Relaxed surfaces of CsAu (Pm-3m)

Miller indices refer to the conventional cell with roughly a = 4.3 Å. A slab's termination, or an adsorbate's site, needn't be the most stable one. Unless it was free, the lattice is the bulk crystal's, which may come from another functional.

A (110) slab (5 Au and 5 Cs atoms), relaxed in r2SCAN:
10
Lattice="4.2741 0 0 0 6.0444 0 0 0 28.4688" pbc="T T F"
Cs 0 0 8.182
Au 2.137 3.022 8.286
Au 2.137 0 11.163
Cs 0 3.022 11.216
Cs 0 0 14.234
Au 2.137 3.022 14.234
Au 2.137 0 17.306
Cs 0 3.022 17.252
Au 2.137 3.022 20.183
Cs 0 0 20.286

A (211) slab (18 Au and 18 Cs atoms), relaxed in r2SCAN:
36
Lattice="7.4029 0 0 0 12.0888 0 0 0 32.0839" pbc="T T F"
Cs 0.877 12.086 8.108
Au 4.651 0.012 8.726
Cs 5.066 3.2 9.932
Cs 5.104 8.892 9.859
Au 1.359 2.937 10.019
Au 1.398 9.156 10.046
Au 6.263 12.084 11.243
Cs 2.18 6.031 11.67
Cs 2.614 0.012 11.794
Au 5.902 6.075 11.9
Au 3.751 8.953 13.286
Cs 7.386 2.945 13.4
Au 3.705 3.112 13.429
Cs 0.011 9.15 13.417
Cs 4.964 12.069 15.113
Au 1.262 0.034 15.245
Au 1.148 6.014 15.155
Cs 4.869 6.059 15.275
Au 6.141 2.988 16.839
Cs 2.534 9.052 16.808
Au 6.255 9.097 16.929
Cs 2.439 3.043 16.971
Cs 0.017 0.077 18.684
Cs 7.392 5.961 18.667
Au 3.698 12 18.655
Au 3.651 6.158 18.798
Au 1.501 9.036 20.184
Cs 4.789 3.01 20.29
Cs 5.222 9.08 20.414
Au 1.14 3.027 20.841
Au 6.005 5.956 22.038
Au 6.044 0.085 22.064
Cs 2.298 6.219 22.225
Cs 2.337 11.911 22.152
Au 2.752 3.01 23.358
Cs 6.526 3.025 23.975

A (321) slab (14 Au and 14 Cs atoms), relaxed in r2SCAN:
28
Lattice="7.4029 0 0 2.4676 9.233 0 0 0 31.2297" pbc="T T F"
Cs 5.698 8.59 8.085
Au 9.482 8.427 8.693
Cs 2.559 5.098 9.294
Au 6.238 5.375 9.418
Cs 7.22 2.093 10.509
Au 3.545 1.887 10.565
Au 3.732 7.999 11.172
Cs 7.472 7.885 11.725
Cs 4.91 4.71 12.749
Au 1.239 4.574 12.792
Cs 2.42 1.252 13.879
Au 6.121 1.388 13.924
Cs 2.497 7.274 14.987
Au 6.21 7.247 15.133
Au 3.66 3.965 16.097
Cs 7.373 3.937 16.243
Au 1.282 0.59 17.306
Cs 4.983 0.726 17.35
Au 8.631 6.637 18.438
Cs 4.96 6.502 18.48
Cs 2.399 3.326 19.505
Au 6.139 3.212 20.058
Au 3.858 0.091 20.665
Cs 2.65 9.118 20.721
Au 3.633 5.836 21.812
Cs 7.312 6.114 21.936
Au 7.791 2.784 22.537
Cs 4.172 2.621 23.144

A (221) slab (22 Au and 22 Cs atoms), relaxed in r2SCAN:
44
Lattice="9.5571 0 0 -3.8228 11.4685 0 0 0 32.0515" pbc="T T F"
Au 1.029 0.3 8.38
Cs 1.825 3.611 8.866
Cs -0.107 9.689 8.876
Au 2.614 7.198 9.621
Au 4.717 1.607 9.757
Cs 3.906 10.852 10.126
Cs 5.693 5.101 10.292
Au -0.959 2.972 11.09
Au -2.786 8.536 11.067
Cs 1.894 0.631 11.839
Cs 0.022 6.38 11.926
Au 2.883 4.143 12.395
Au 0.992 9.894 12.382
Cs 3.818 7.663 13.112
Cs 5.737 1.897 13.165
Au 6.653 5.412 13.869
Au 4.747 11.131 13.853
Cs 0.007 3.177 14.614
Cs -1.899 8.935 14.607
Au 2.88 0.96 15.387
Au 0.977 6.696 15.365
Cs 3.823 4.46 16.026
Cs 1.911 10.194 16.026
Au 6.669 2.223 16.687
Au 4.766 7.96 16.664
Cs 7.639 5.743 17.437
Cs 5.722 11.453 17.445
Au 0.992 3.508 18.182
Au -0.924 9.257 18.198
Cs 3.827 1.257 18.94
Cs 1.909 7.023 18.886
Au 4.762 4.777 19.657
Au 2.83 10.494 19.669
Cs 7.624 2.54 20.126
Cs 5.752 8.289 20.213
Au 0.875 0.384 20.984
Au -0.953 5.948 20.962
Cs 1.953 3.819 21.76
Cs -0.083 9.537 21.925
Au 2.929 7.313 22.295
Au 5.031 1.721 22.431
Cs 5.821 5.309 23.185
Cs 3.93 10.7 23.175
Au 6.617 8.62 23.671
